Relaxed crystal structures

Pb2BeO3 (P321), relaxed in HSE06+D3:
{"group": "P321", "cell": {"a": 5.196, "c": 4.668}, "sites": [["Pb", "2d", "1/3", "2/3", 0.2583], ["Be", "1a", 0, 0, 0], ["O", "3e", 0.2948, 0, 0]]}

CsPbOF (P4/nmm), relaxed in r2SCAN+rVV10:
{"group": "P4/nmm", "origin": 1, "cell": {"a": 4.03, "c": 13.777}, "sites": [["Pb", "2c", 0, 0.5, 0.085], ["O", "2a", 0, 0, 0], ["Cs", "2c", 0, 0.5, 0.387], ["F", "2c", 0, 0.5, 0.5989]]}

LiPbOBr (P4/nmm), relaxed in HSE06+D3:
{"group": "P4/nmm", "origin": 1, "cell": {"a": 4.069, "c": 9.944}, "sites": [["Pb", "2c", 0, 0.5, 0.1137], ["O", "2a", 0, 0, 0], ["Li", "2b", 0, 0, 0.5], ["Br", "2c", 0, 0.5, 0.635]]}

KPbOF (P4/nmm), relaxed in r2SCAN+rVV10:
{"group": "P4/nmm", "origin": 1, "cell": {"a": 3.833, "c": 12.139}, "sites": [["Pb", "2c", 0, 0.5, 0.1027], ["O", "2a", 0, 0, 0], ["F", "2c", 0, 0.5, 0.3974], ["K", "2c", 0, 0.5, 0.6082]]}

TlPbOF (P4/nmm), relaxed in r2SCAN+rVV10:
{"group": "P4/nmm", "origin": 1, "cell": {"a": 3.861, "c": 11.37}, "sites": [["Pb", "2c", 0, 0.5, 0.1085], ["O", "2a", 0, 0, 0], ["F", "2c", 0, 0.5, 0.4246], ["Tl", "2c", 0, 0.5, 0.6332]]}

KPbOF (P4/nmm), relaxed in HSE06+D3:
{"group": "P4/nmm", "origin": 1, "cell": {"a": 3.822, "c": 11.89}, "sites": [["Pb", "2c", 0, 0.5, 0.104], ["O", "2a", 0, 0, 0], ["F", "2c", 0, 0.5, 0.395], ["K", "2c", 0, 0.5, 0.6109]]}

Pb2(BO3)I (P321), relaxed in HSE06+D3:
{"group": "P321", "cell": {"a": 4.982, "c": 7.099}, "sites": [["Pb", "2d", "1/3", "2/3", 0.1997], ["B", "1a", 0, 0, 0], ["O", "3e", 0.2757, 0, 0], ["I", "1b", 0, 0, 0.5]]}
